Relaxed point defects in AgCuInGaTe4 (I-4)

Each is one defect in a periodic cell, named by the atoms that it adds and removes. Nearby atoms may have rearranged, and its site needn't be the most stable one. Unless it was free, the lattice is the bulk crystal's, which may come from another functional.

One interstitial Fe atom (Ag6Cu6FeGa6In6Te24, charge -2, atomic moments summing to 2 μB), relaxed in r2SCAN+rVV10:
49
Lattice="3.1279 -9.3837 -6.1251 3.1279 9.3837 -6.1251 9.3837 -3.1279 6.1251" pbc="T T T"
Cu 6.498 -3.045 -9.139
Te 7.728 1.545 -7.682
Te 4.932 4.629 -7.703
Te 7.766 -4.651 -7.628
Te 4.923 -1.684 -7.638
Te 11.2 -1.593 -7.635
Ga 6.178 -6.297 -6.287
Ag 9.352 -2.955 -6.192
Ag 3.204 3.099 -6.244
Ag 3.178 -3.132 -6.059
Ga 6.256 -0.008 -6.12
Ga 6.257 6.259 -6.1
Ga 12.534 0.018 -5.996
Ag 9.35 3.066 -6.047
Te 7.989 -7.539 -4.773
Te 4.688 -4.904 -4.589
Te 14.16 -1.472 -4.555
Te 7.815 -1.42 -4.553
Te 4.525 1.285 -4.645
Te 4.73 7.776 -4.597
Te 10.741 -4.623 -4.492
Te 10.85 1.355 -4.469
Te 7.808 4.805 -4.546
In 6.129 3.027 -3.159
In 6.479 -9.328 -3.133
Cu 3.186 -6.324 -3.077
Cu 9.385 -6.232 -3.009
In 12.558 -3.171 -2.974
In 6.196 -3.141 -3.018
Cu 9.373 -0.12 -3.002
In 12.48 3.113 -2.983
Cu 2.948 0.066 -2.942
Cu 9.351 6.069 -2.938
Te 1.522 1.788 -1.757
Te 7.873 1.466 -1.661
Te 7.886 -4.788 -1.506
Te 10.756 -1.59 -1.459
Te 4.46 -1.488 -1.541
Te 10.721 -7.725 -1.355
Te 10.791 4.665 -1.378
Ag 0.145 0.088 -0.135
Ag 6.343 -0.221 0.022
Ga 9.339 -3.234 0.054
Ga 9.598 2.926 0.254
Fe 7.384 2.42 0.675
Te 10.988 -4.591 1.593
Te 7.772 -1.966 1.662
Te 11.399 1.651 1.669
In 8.625 0.779 2.2

One interstitial Fe atom (Ag6Cu6FeGa6In6Te24, charge -4), relaxed in r2SCAN+rVV10:
49
Lattice="3.1279 -9.3837 -6.1251 3.1279 9.3837 -6.1251 9.3837 -3.1279 6.1251" pbc="T T T"
Cu 6.224 -3.239 -9.368
Te 4.889 -1.695 -7.886
Te 4.998 4.716 -7.876
Te 7.692 -4.612 -7.767
Te 7.642 1.544 -7.692
Te 11.098 -1.583 -7.616
Ag 3.397 2.934 -6.537
Ga 6.329 -6.163 -6.182
Ag 3.204 -3.037 -6.189
Ga 6.248 -0.227 -6.244
Ag 9.456 -3.312 -6.142
Ag 9.263 3.012 -5.985
Te 14.308 -1.457 -4.789
Te 4.634 1.251 -4.806
Te 7.955 -1.452 -4.651
Te 4.675 7.644 -4.681
Te 7.895 -7.606 -4.625
Ga 11.214 -6.994 -4.622
Te 4.701 -4.793 -4.646
Te 10.943 1.335 -4.524
Te 7.841 4.875 -4.52
Te 11.005 -4.446 -4.207
Cu 3.226 -6.315 -3.214
Cu 3.132 -0.018 -3.172
In 6.286 -9.404 -3.12
In 6.325 -3.109 -3.084
Cu 9.192 0.095 -3.105
In 6.221 2.905 -3.054
Cu 9.41 -6.159 -3.03
In 12.428 3.248 -3.012
Cu 9.417 6.3 -2.985
In 12.611 -2.408 -2.474
Te 4.579 -1.447 -1.621
Te 1.848 1.546 -1.582
Te 10.799 -7.748 -1.466
Te 7.825 -4.861 -1.487
Te 8.26 1.85 -1.477
Te 10.68 4.681 -1.497
Te 10.132 -0.99 -0.964
Ag 6.345 0.218 -0.295
Ga 3.224 -3.138 -0.047
Ga 9.469 -9.387 0.05
Ga 9.161 -3.173 0.075
Fe 8.874 0.455 0.679
Te 11.246 1.697 1.114
Te 10.951 -4.537 1.476
Te 7.577 -1.632 1.482
In 9.628 0.118 3.014
Ag 9.454 -3.235 5.861

One interstitial Fe atom (Ag6Cu6FeGa6In6Te24, charge -3, atomic moments summing to 1.3 μB), relaxed in r2SCAN+rVV10:
49
Lattice="3.1279 -9.3837 -6.1251 3.1279 9.3837 -6.1251 9.3837 -3.1279 6.1251" pbc="T T T"
Cu 6.502 -3.018 -9.135
Te 7.767 -4.612 -7.651
Te 4.94 4.609 -7.712
Te 4.919 -1.697 -7.614
Te 11.21 -1.632 -7.616
Te 7.651 1.525 -7.609
Ga 6.221 -6.285 -6.307
Ag 9.3 -2.9 -6.182
Ag 3.171 -3.162 -6.054
Ga 6.175 0.033 -6.077
Ag 9.33 3.057 -6.053
Ga 6.227 6.239 -6.078
Ga 12.539 -0.031 -6.005
Te 8.107 -7.456 -4.871
Te 4.705 -4.926 -4.585
Te 4.434 1.289 -4.595
Te 4.725 7.76 -4.608
Te 10.726 -4.617 -4.535
Te 14.175 -1.465 -4.524
Te 7.772 -1.388 -4.531
Te 10.867 1.351 -4.493
Te 7.801 4.797 -4.537
In 6.511 -9.233 -3.153
In 6.106 3.016 -3.159
Cu 3.213 -6.335 -3.057
Cu 9.426 -6.223 -2.997
In 12.561 -3.215 -3.005
In 6.194 -3.149 -3.014
Cu 9.381 -0.103 -3.016
In 12.484 3.097 -2.971
Cu 2.908 0.04 -2.9
Cu 9.349 6.063 -2.933
Te 7.892 1.484 -1.685
Te 1.51 1.793 -1.726
Te 7.889 -4.801 -1.502
Te 10.75 -1.607 -1.49
Te 4.447 -1.515 -1.525
Te 10.728 -7.757 -1.365
Te 10.801 4.665 -1.388
Ag 12.567 -0.036 -0.147
Ag 0.132 0.088 -0.109
Ga 9.334 -3.225 0.05
Ag 6.357 -0.218 -0.007
Ga 9.654 2.919 0.256
Fe 7.446 2.437 0.643
Te 10.98 -4.601 1.589
Te 7.765 -1.96 1.663
Te 11.433 1.642 1.679
In 8.648 0.789 2.175

One interstitial Fe atom (Ag6Cu6FeGa6In6Te24, charge -1, atomic moments summing to 1.3 μB), loosely relaxed in r2SCAN+rVV10:
49
Lattice="3.1279 -9.3837 -6.1251 3.1279 9.3837 -6.1251 9.3837 -3.1279 6.1251" pbc="T T T"
Cu 6.42 -3.089 -9.147
Te 7.706 1.58 -7.665
Te 4.897 4.611 -7.666
Te 7.733 -4.671 -7.624
Te 4.935 -1.669 -7.615
Te 11.157 -1.609 -7.63
Ga 6.173 -6.338 -6.261
Ag 9.365 -3.055 -6.158
Ag 3.204 3.082 -6.159
Ag 3.189 -3.138 -6.068
Ga 6.287 -0.005 -6.094
Ag 9.378 3.068 -6.056
Ga 6.264 6.233 -6.096
Ga 12.528 -0.003 -6.037
Te 7.917 -7.617 -4.68
Te 4.692 -4.901 -4.585
Te 14.18 -1.457 -4.587
Te 7.852 -1.435 -4.551
Te 4.585 1.298 -4.588
Te 4.69 7.723 -4.608
Te 10.883 1.36 -4.495
Te 7.842 4.804 -4.546
Te 10.791 -4.653 -4.436
In 6.361 -9.382 -3.074
Cu 3.165 -6.29 -3.073
In 6.179 3.054 -3.111
Cu 9.362 -6.251 -3.031
In 6.209 -3.136 -3.021
In 12.621 -3.135 -2.963
Cu 9.427 -0.133 -3.026
Cu 2.967 0.061 -2.958
In 12.511 3.11 -3.002
Cu 9.351 6.14 -2.971
Te 1.54 1.78 -1.771
Te 7.902 1.411 -1.634
Te 7.903 -4.77 -1.501
Te 10.807 -1.576 -1.461
Te 4.449 -1.51 -1.543
Te 10.732 -7.72 -1.391
Te 10.817 4.715 -1.443
Ag 0.172 0.095 -0.14
Ga 9.373 -3.208 0.03
Ag 6.271 -0.171 0.022
Ga 9.569 3.036 0.147
Fe 7.381 2.45 0.631
Te 11.003 -4.582 1.575
Te 7.783 -1.899 1.627
Te 11.248 1.662 1.639
In 8.575 0.782 2.206

One interstitial Fe atom (Ag6Cu6FeGa6In6Te24, charge +1, atomic moments summing to 2.9 μB), relaxed in r2SCAN+rVV10:
49
Lattice="3.1279 -9.3837 -6.1251 3.1279 9.3837 -6.1251 9.3837 -3.1279 6.1251" pbc="T T T"
Cu 6.234 3.137 -9.163
Cu 6.339 -3.056 -9.117
Te 11.082 -1.586 -7.659
Te 7.646 1.61 -7.663
Te 7.667 -4.625 -7.624
Te 4.844 -1.611 -7.63
Te 4.832 4.614 -7.618
Ag 3.148 -9.335 -6.124
Ga 6.277 -6.272 -6.112
Ag 3.156 -3.198 -6.14
Ag 9.347 -3.051 -6.107
Ga 6.246 0.022 -6.109
Ga 12.5 0.006 -6.118
Ag 9.372 3.086 -6.113
Te 7.909 -7.747 -4.669
Te 4.652 -4.897 -4.576
Te 10.852 -4.788 -4.58
Te 14.131 -1.381 -4.587
Te 4.594 1.433 -4.613
Te 10.886 1.377 -4.562
Te 7.871 4.847 -4.616
Te 4.644 7.686 -4.604
Te 7.837 -1.37 -4.539
In 6.251 -9.36 -3.071
Cu 9.399 -6.343 -3.147
In 6.248 -3.155 -3.065
In 12.565 -3.133 -3.087
Cu 3.155 -0.017 -3.071
In 6.19 3.174 -3.103
Cu 9.287 6.288 -3.067
Cu 9.392 -0.017 -3.011
In 12.522 3.082 -3.05
Te 7.956 -4.878 -1.622
Te 1.761 1.511 -1.555
Te 8.053 1.636 -1.559
Te 10.847 4.856 -1.629
Te 10.783 -7.786 -1.547
Te 10.734 -1.617 -1.502
Te 4.552 -1.522 -1.538
Ag 6.409 -0.025 -0.089
Ga 9.374 -3.379 -0.027
Ga 3.119 -3.118 0.002
Ag 12.357 0.04 0.012
Ga 9.398 3.379 -0.047
Fe 9.414 0.071 0.438
Te 7.794 -1.848 1.442
Te 10.985 1.924 1.501
Te 11.05 -4.612 1.555
In 9.389 -0.017 3.114

One interstitial Fe atom (Ag6Cu6FeGa6In6Te24, charge +3, atomic moments summing to 4.5 μB), relaxed in r2SCAN+rVV10:
49
Lattice="3.1279 -9.3837 -6.1251 3.1279 9.3837 -6.1251 9.3837 -3.1279 6.1251" pbc="T T T"
Cu 6.296 -3.146 -9.173
In 9.355 -0.005 -9.193
Cu 6.26 3.148 -9.149
Te 11.112 -1.595 -7.689
Te 7.668 1.622 -7.662
Te 7.654 -4.63 -7.617
Te 4.847 -1.671 -7.646
Te 4.84 4.625 -7.624
Ga 6.295 -0.014 -6.162
Ag 3.142 -9.355 -6.108
Ga 6.266 -6.255 -6.073
Ag 3.15 -3.148 -6.076
Ag 9.384 -3.06 -6.142
Ga 12.472 0.004 -6.117
Ag 9.392 3.086 -6.111
Te 7.882 -7.69 -4.586
Te 10.839 -4.805 -4.568
Te 7.873 -1.389 -4.563
Te 14.172 -1.331 -4.609
Te 4.605 1.352 -4.642
Te 7.894 4.856 -4.625
Te 4.613 7.647 -4.598
Te 4.651 -4.86 -4.55
Te 10.869 1.373 -4.543
In 12.701 -3.207 -3.215
In 6.089 3.233 -3.23
Cu 9.362 -6.27 -3.076
In 6.251 -3.116 -3.064
In 12.518 3.079 -3.057
Cu 9.343 6.268 -3.077
Cu 3.171 -0.006 -3.033
Cu 9.375 -0.019 -2.978
Te 7.948 -4.785 -1.55
Te 10.796 -1.625 -1.564
Te 7.96 1.613 -1.592
Te 10.84 4.815 -1.585
Te 10.743 -7.702 -1.473
Te 4.568 -1.504 -1.499
Te 1.777 1.494 -1.503
Ga 9.333 3.321 -0.057
Ga 9.427 -3.31 0.004
Ga 3.116 -3.11 -0.001
Ag 6.322 0.031 -0.014
Fe 9.378 -0.005 0.003
Ag 12.45 -0.015 -0.024
Te 7.872 -1.686 1.514
Te 10.885 1.713 1.488
Te 11.046 -4.567 1.607
In 9.373 0.026 3.315
